Relaxed structures from a DFT study of AlH2(N(CH3)2) adsorbed on Al-terminated Al3Ti(110)

They can include metastable forms and reference structures, such as a clean host or a free molecule. Learned potentials proposed many of the starting structures, and made any amorphous part.

A slab (Al67C2H8NTi18), relaxed in rev-vdW-DF2 with the first 48 atoms held:
96
Lattice="10.842 0 0 -2.7105 12.9145 0 0 0 25" pbc="T T F"
Al 1.355 2.152 6
Al 4.066 2.152 6
Al 6.776 2.152 6
Al 9.487 2.152 6
Al -1.355 6.457 6
Al 1.355 6.457 6
Al 4.066 6.457 6
Al 6.776 6.457 6
Al -1.355 10.762 6
Al 1.355 10.762 6
Al 4.066 10.762 6
Al 6.776 10.762 6
Al 0 0 7.355
Ti 2.711 0 7.355
Al 5.421 0 7.355
Ti 8.132 0 7.355
Ti 0 4.305 7.355
Al 2.71 4.305 7.355
Ti 5.421 4.305 7.355
Al 8.132 4.305 7.355
Al 0 8.61 7.355
Ti 2.711 8.61 7.355
Al 5.421 8.61 7.355
Ti 8.131 8.61 7.355
Al 1.355 2.152 8.71
Al 4.066 2.152 8.71
Al 6.776 2.152 8.71
Al 9.487 2.152 8.71
Al -1.355 6.457 8.71
Al 1.355 6.457 8.71
Al 4.066 6.457 8.71
Al 6.776 6.457 8.71
Al -1.355 10.762 8.71
Al 1.355 10.762 8.71
Al 4.066 10.762 8.71
Al 6.776 10.762 8.71
Ti 0 0 10.066
Al 2.711 0 10.066
Ti 5.421 0 10.066
Al 8.132 0 10.066
Al 0 4.305 10.066
Ti 2.71 4.305 10.066
Al 5.421 4.305 10.066
Ti 8.132 4.305 10.066
Ti 0 8.61 10.066
Al 2.711 8.61 10.066
Ti 5.421 8.61 10.066
Al 8.131 8.61 10.066
Al 4.07 2.149 11.411
Al 1.359 2.15 11.414
Al 6.782 2.158 11.409
Al 9.492 2.155 11.414
Al 1.352 6.455 11.372
Al 4.062 6.452 11.407
Al 6.772 6.457 11.375
Al -1.364 10.751 11.438
Al 1.351 10.764 11.386
Al 4.058 10.769 11.404
Al 6.768 10.765 11.38
Al 9.481 6.463 11.45
Ti 8.09 8.609 12.741
Ti 8.129 0.004 12.782
Ti 0.011 4.32 12.793
Ti 5.426 4.308 12.781
Ti 2.7 8.61 12.766
Ti 0.004 12.895 12.796
Al -0.017 8.604 12.919
Al 5.383 8.617 12.906
Al 5.423 0.012 12.962
Al 2.722 4.282 12.956
Al 8.143 4.36 13.021
Al 8.132 12.884 13.026
Al 1.394 6.431 13.993
Al 6.74 6.503 13.982
Al 6.73 10.749 14.001
Al 1.376 10.762 14.023
Al 1.353 2.15 14.068
Al 4.064 2.146 14.068
Al 6.783 2.158 14.06
Al 9.493 2.168 14.065
Al 4.068 6.462 14.061
Al 4.057 10.755 14.057
Al -1.317 6.513 14.243
Al -1.338 10.721 14.21
Al 8.256 8.72 15.534
H -1.426 10.097 15.843
N -1.459 7.186 16.13
H 0.366 8.278 16.174
H 7.671 5.988 16.555
H 7.178 9.014 16.692
C -0.198 7.569 16.796
C 8.637 6.263 17.012
H 0.436 6.681 16.978
H 9.21 5.332 17.174
H -0.406 8.05 17.769
H 8.431 6.734 17.987

A slab (Al67C2H8NTi18), relaxed in rev-vdW-DF2 with the first 48 atoms held:
96
Lattice="10.842 0 0 -2.7105 12.9145 0 0 0 25" pbc="T T F"
Al 1.355 2.152 6
Al 4.066 2.152 6
Al 6.776 2.152 6
Al 9.487 2.152 6
Al -1.355 6.457 6
Al 1.355 6.457 6
Al 4.066 6.457 6
Al 6.776 6.457 6
Al -1.355 10.762 6
Al 1.355 10.762 6
Al 4.066 10.762 6
Al 6.776 10.762 6
Al 0 0 7.355
Ti 2.711 0 7.355
Al 5.421 0 7.355
Ti 8.132 0 7.355
Ti 0 4.305 7.355
Al 2.71 4.305 7.355
Ti 5.421 4.305 7.355
Al 8.132 4.305 7.355
Al 0 8.61 7.355
Ti 2.711 8.61 7.355
Al 5.421 8.61 7.355
Ti 8.131 8.61 7.355
Al 1.355 2.152 8.71
Al 4.066 2.152 8.71
Al 6.776 2.152 8.71
Al 9.487 2.152 8.71
Al -1.355 6.457 8.71
Al 1.355 6.457 8.71
Al 4.066 6.457 8.71
Al 6.776 6.457 8.71
Al -1.355 10.762 8.71
Al 1.355 10.762 8.71
Al 4.066 10.762 8.71
Al 6.776 10.762 8.71
Ti 0 0 10.066
Al 2.711 0 10.066
Ti 5.421 0 10.066
Al 8.132 0 10.066
Al 0 4.305 10.066
Ti 2.71 4.305 10.066
Al 5.421 4.305 10.066
Ti 8.132 4.305 10.066
Ti 0 8.61 10.066
Al 2.711 8.61 10.066
Ti 5.421 8.61 10.066
Al 8.131 8.61 10.066
Al 4.067 2.147 11.373
Al 6.771 2.149 11.377
Al 1.356 2.157 11.434
Al 9.485 2.165 11.398
Al -1.355 6.46 11.393
Al 1.354 6.457 11.401
Al 4.064 6.46 11.406
Al 6.776 6.46 11.407
Al -1.354 10.763 11.412
Al 1.354 10.757 11.409
Al 4.07 10.757 11.408
Al 6.777 10.765 11.409
Ti 2.722 0.003 12.777
Ti 8.124 0.002 12.767
Ti -0.006 4.303 12.781
Ti 5.419 4.302 12.766
Ti 2.712 8.604 12.789
Ti 8.132 8.611 12.791
Al 2.716 4.275 12.927
Al 8.116 4.283 12.927
Al 2.715 12.88 12.94
Al 0.012 0.066 13.023
Al 0.002 8.603 12.985
Al 5.422 8.612 12.972
Al 4.099 2.126 13.993
Al 6.737 2.139 14.01
Al 1.364 6.424 14.034
Al 9.477 6.435 14.029
Al 9.403 2.126 14.103
Al 4.065 6.451 14.056
Al 6.773 6.452 14.061
Al -1.352 10.778 14.063
Al 1.351 10.766 14.065
Al 4.073 10.767 14.064
Al 6.78 10.776 14.057
Al 1.426 2.171 14.209
Al -0.236 3.932 15.6
H 9.425 2.591 15.768
N 1.226 2.691 16.129
H 2.65 4.273 16.081
H 0.047 0.979 16.594
C 2.361 3.425 16.721
H 3.243 2.768 16.838
H -0.648 4.835 16.863
C 0.868 1.569 17.023
H 1.737 0.9 17.162
H 2.088 3.816 17.718
H 0.552 1.943 18.013

A slab (Al67C2H8NTi18), relaxed in rev-vdW-DF2 with the first 48 atoms held:
96
Lattice="10.842 0 0 -2.7105 12.9145 0 0 0 25" pbc="T T F"
Al 1.355 2.152 6
Al 4.066 2.152 6
Al 6.776 2.152 6
Al 9.487 2.152 6
Al -1.355 6.457 6
Al 1.355 6.457 6
Al 4.066 6.457 6
Al 6.776 6.457 6
Al -1.355 10.762 6
Al 1.355 10.762 6
Al 4.066 10.762 6
Al 6.776 10.762 6
Al 0 0 7.355
Ti 2.711 0 7.355
Al 5.421 0 7.355
Ti 8.132 0 7.355
Ti 0 4.305 7.355
Al 2.71 4.305 7.355
Ti 5.421 4.305 7.355
Al 8.132 4.305 7.355
Al 0 8.61 7.355
Ti 2.711 8.61 7.355
Al 5.421 8.61 7.355
Ti 8.131 8.61 7.355
Al 1.355 2.152 8.71
Al 4.066 2.152 8.71
Al 6.776 2.152 8.71
Al 9.487 2.152 8.71
Al -1.355 6.457 8.71
Al 1.355 6.457 8.71
Al 4.066 6.457 8.71
Al 6.776 6.457 8.71
Al -1.355 10.762 8.71
Al 1.355 10.762 8.71
Al 4.066 10.762 8.71
Al 6.776 10.762 8.71
Ti 0 0 10.066
Al 2.711 0 10.066
Ti 5.421 0 10.066
Al 8.132 0 10.066
Al 0 4.305 10.066
Ti 2.71 4.305 10.066
Al 5.421 4.305 10.066
Ti 8.132 4.305 10.066
Ti 0 8.61 10.066
Al 2.711 8.61 10.066
Ti 5.421 8.61 10.066
Al 8.131 8.61 10.066
Al 1.353 2.154 11.407
Al 4.066 2.155 11.407
Al 6.777 2.154 11.393
Al 9.486 2.152 11.402
Al 1.359 6.452 11.408
Al 4.067 6.46 11.409
Al 6.777 6.458 11.412
Al 9.486 6.452 11.409
Al -1.355 10.757 11.373
Al 1.35 10.759 11.377
Al 4.064 10.774 11.397
Al 6.777 10.767 11.435
Ti 0.002 4.299 12.789
Ti 5.421 4.306 12.791
Ti 2.703 8.611 12.767
Ti 8.143 8.613 12.777
Ti -0.003 12.912 12.767
Ti 5.415 12.912 12.782
Al 0.003 8.575 12.94
Al 2.695 12.893 12.927
Al 8.137 12.884 12.928
Al 2.712 4.307 12.972
Al 8.133 4.298 12.985
Al 5.433 8.676 13.022
Al 6.766 2.13 14.029
Al 9.495 2.119 14.034
Al -1.323 10.735 13.993
Al 1.315 10.748 14.01
Al 1.355 2.146 14.056
Al 4.062 2.147 14.061
Al 1.362 6.462 14.064
Al 4.069 6.471 14.057
Al 6.779 6.473 14.063
Al 9.483 6.461 14.065
Al 3.981 10.735 14.102
Al 6.847 10.78 14.211
Al 5.183 12.538 15.602
H 4 11.2 15.767
N 6.643 11.295 16.132
H 8.066 12.878 16.094
H 5.465 9.579 16.586
C 7.777 12.026 16.73
H -2.183 11.369 16.844
H 7.483 0.529 16.864
C 6.281 10.171 17.023
H 7.151 9.505 17.168
H 7.502 12.411 17.728
H 5.955 10.543 18.01

A slab (Al67C2H8NTi18), relaxed in rev-vdW-DF2 with the first 48 atoms held:
96
Lattice="10.842 0 0 -2.7105 12.9145 0 0 0 25" pbc="T T F"
Al 1.355 2.152 6
Al 4.066 2.152 6
Al 6.776 2.152 6
Al 9.487 2.152 6
Al -1.355 6.457 6
Al 1.355 6.457 6
Al 4.066 6.457 6
Al 6.776 6.457 6
Al -1.355 10.762 6
Al 1.355 10.762 6
Al 4.066 10.762 6
Al 6.776 10.762 6
Al 0 0 7.355
Ti 2.711 0 7.355
Al 5.421 0 7.355
Ti 8.132 0 7.355
Ti 0 4.305 7.355
Al 2.71 4.305 7.355
Ti 5.421 4.305 7.355
Al 8.132 4.305 7.355
Al 0 8.61 7.355
Ti 2.711 8.61 7.355
Al 5.421 8.61 7.355
Ti 8.131 8.61 7.355
Al 1.355 2.152 8.71
Al 4.066 2.152 8.71
Al 6.776 2.152 8.71
Al 9.487 2.152 8.71
Al -1.355 6.457 8.71
Al 1.355 6.457 8.71
Al 4.066 6.457 8.71
Al 6.776 6.457 8.71
Al -1.355 10.762 8.71
Al 1.355 10.762 8.71
Al 4.066 10.762 8.71
Al 6.776 10.762 8.71
Ti 0 0 10.066
Al 2.711 0 10.066
Ti 5.421 0 10.066
Al 8.132 0 10.066
Al 0 4.305 10.066
Ti 2.71 4.305 10.066
Al 5.421 4.305 10.066
Ti 8.132 4.305 10.066
Ti 0 8.61 10.066
Al 2.711 8.61 10.066
Ti 5.421 8.61 10.066
Al 8.131 8.61 10.066
Al 1.357 2.15 11.407
Al 4.069 2.154 11.411
Al 6.776 2.155 11.408
Al 9.488 2.151 11.405
Al 4.057 6.434 11.433
Al 1.352 6.462 11.383
Al 6.771 6.452 11.382
Al 9.482 6.457 11.402
Al -1.345 10.761 11.411
Al 1.365 10.772 11.393
Al 4.07 10.775 11.413
Al 6.785 10.781 11.407
Ti 2.714 0.006 12.795
Ti 8.136 0.016 12.783
Ti -0.008 4.294 12.766
Ti 5.426 4.327 12.791
Ti 2.721 8.598 12.822
Ti 8.133 8.611 12.787
Al 5.479 8.667 12.821
Al 8.135 4.293 12.948
Al -0.022 8.62 12.913
Al 0.004 0.012 12.969
Al 5.424 0.017 12.979
Al 2.706 4.304 12.951
H 4.094 8.104 13.947
Al 1.266 6.367 13.984
Al 6.808 6.445 14.005
Al 1.34 10.775 14.028
Al 1.358 2.152 14.062
Al 4.074 2.173 14.07
Al 6.771 2.171 14.063
Al 9.485 2.158 14.062
Al 9.468 6.459 14.059
Al -1.361 10.762 14.067
Al 4.093 10.833 14.06
Al 6.774 10.771 14.067
Al 4.105 6.285 14.314
Al 2.402 8.344 15.491
N 3.781 7.04 16.145
H 5.38 8.447 16.105
H 2.342 5.548 16.634
C 4.941 7.699 16.784
H 1.615 8.823 16.812
H 5.726 6.963 17.039
C 3.214 6.048 17.086
H 3.963 5.276 17.335
H 4.63 8.206 17.715
H 2.887 6.538 18.018
